Relaxed structures: Li5RuO4

In Li5RuO4, a fraction x of the Li atoms was replaced by Na. Every composition used one cell of 10 atoms with 5 of these sites, and the atoms and the lattice relaxed.

Li5RuO4 (C2/m), spin-polarized, relaxed in HSE06 (VASP):
{"group": "C2/m", "cell": {"a": 4.693, "b": 9.37, "c": 4.699, "beta": 104.24}, "sites": [["Li", "2a", 0, 0, 0], ["Li", "4g", 0, 0.2811, 0], ["Li", "4h", 0, 0.2065, 0.5], ["O", "8j", 0.2372, 0.3542, 0.7443], ["Ru", "2d", 0, 0.5, 0.5]]}

Na2Li3RuO4 (C2), spin-polarized, relaxed in PBEsol (VASP):
{"group": "C2", "cell": {"a": 5.005, "b": 9.582, "c": 5.01, "beta": 104.71}, "sites": [["Li", "2a", 0, 0.2974, 0], ["Li", "2a", 0, 0.7248, 0], ["Li", "2b", 0, 0.7923, 0.5], ["Na", "2a", 0, 0.0049, 0], ["Na", "2b", 0, 0.1728, 0.5], ["O", "4c", 0.1875, 0.6487, 0.7494], ["O", "4c", 0.2145, 0.3557, 0.7395], ["Ru", "2b", 0, 0.4989, 0.5]]}

Na2Li3RuO4 (C2), spin-polarized, relaxed in r2SCAN (VASP):
{"group": "C2", "cell": {"a": 4.976, "b": 9.647, "c": 4.98, "beta": 104.37}, "sites": [["Li", "2a", 0, 0.2916, 0], ["Li", "2a", 0, 0.7273, 0], ["Li", "2b", 0, 0.7898, 0.5], ["Na", "2a", 0, 0.0046, 0], ["Na", "2b", 0, 0.1762, 0.5], ["O", "4c", 0.1903, 0.6495, 0.7514], ["O", "4c", 0.2168, 0.3561, 0.74], ["Ru", "2b", 0, 0.4994, 0.5]]}

Na3Li2RuO4 (C2), spin-polarized, unstable to distortion according to a learned potential, relaxed in PBEsol (VASP):
{"group": "C2", "cell": {"a": 5.334, "b": 9.59, "c": 5.362, "beta": 108.94}, "sites": [["Li", "2a", 0, 0.7021, 0], ["Li", "2b", 0, 0.21, 0.5], ["Na", "2a", 0, 0.2978, 0], ["Na", "2a", 0, 0.9965, 0], ["Na", "2b", 0, 0.8218, 0.5], ["O", "4c", 0.1927, 0.6386, 0.7489], ["O", "4c", 0.2133, 0.3481, 0.7255], ["Ru", "2b", 0, 0.4982, 0.5]]}

Na3Li2RuO4 (C2), spin-polarized, unstable to distortion according to a learned potential, relaxed in r2SCAN (VASP):
{"group": "C2", "cell": {"a": 5.3, "b": 9.663, "c": 5.325, "beta": 108.4}, "sites": [["Li", "2a", 0, 0.7058, 0], ["Li", "2b", 0, 0.2121, 0.5], ["Na", "2a", 0, 0.2934, 0], ["Na", "2a", 0, 0.9964, 0], ["Na", "2b", 0, 0.8189, 0.5], ["O", "4c", 0.1978, 0.639, 0.7474], ["O", "4c", 0.2151, 0.3484, 0.7268], ["Ru", "2b", 0, 0.4985, 0.5]]}

Na4LiRuO4 (C2), spin-polarized, relaxed in PBEsol (VASP):
{"group": "C2", "cell": {"a": 5.327, "b": 9.877, "c": 5.4, "beta": 109.23}, "sites": [["Li", "2a", 0, 0.2904, 0], ["Na", "2a", 0, 0.6977, 0], ["Na", "2a", 0, 0.9985, 0], ["Na", "2b", 0, 0.1824, 0.5], ["Na", "2b", 0, 0.8248, 0.5], ["O", "4c", 0.1812, 0.3612, 0.7557], ["O", "4c", 0.2164, 0.6415, 0.7294], ["Ru", "2b", 0, 0.5008, 0.5]]}

Na4LiRuO4 (C2), spin-polarized, relaxed in r2SCAN (VASP):
{"group": "C2", "cell": {"a": 5.299, "b": 9.911, "c": 5.365, "beta": 108.81}, "sites": [["Li", "2a", 0, 0.2861, 0], ["Na", "2a", 0, 0.7021, 0], ["Na", "2a", 0, 0.9986, 0], ["Na", "2b", 0, 0.1843, 0.5], ["Na", "2b", 0, 0.8229, 0.5], ["O", "4c", 0.1857, 0.3606, 0.7554], ["O", "4c", 0.2187, 0.642, 0.7313], ["Ru", "2b", 0, 0.5009, 0.5]]}

Na5RuO4 (C2/m), spin-polarized, relaxed in PBEsol (VASP):
{"group": "C2/m", "cell": {"a": 5.501, "b": 10.014, "c": 5.536, "beta": 109.85}, "sites": [["Na", "2a", 0, 0, 0], ["Na", "4g", 0, 0.3035, 0], ["Na", "4h", 0, 0.1819, 0.5], ["O", "8j", 0.2136, 0.3622, 0.7259], ["Ru", "2d", 0, 0.5, 0.5]]}

Na5RuO4 (C2/m), spin-polarized, relaxed in r2SCAN (VASP):
{"group": "C2/m", "cell": {"a": 5.471, "b": 10.047, "c": 5.502, "beta": 109.53}, "sites": [["Na", "2a", 0, 0, 0], ["Na", "4g", 0, 0.2984, 0], ["Na", "4h", 0, 0.1834, 0.5], ["O", "8j", 0.2155, 0.3616, 0.7275], ["Ru", "2d", 0, 0.5, 0.5]]}
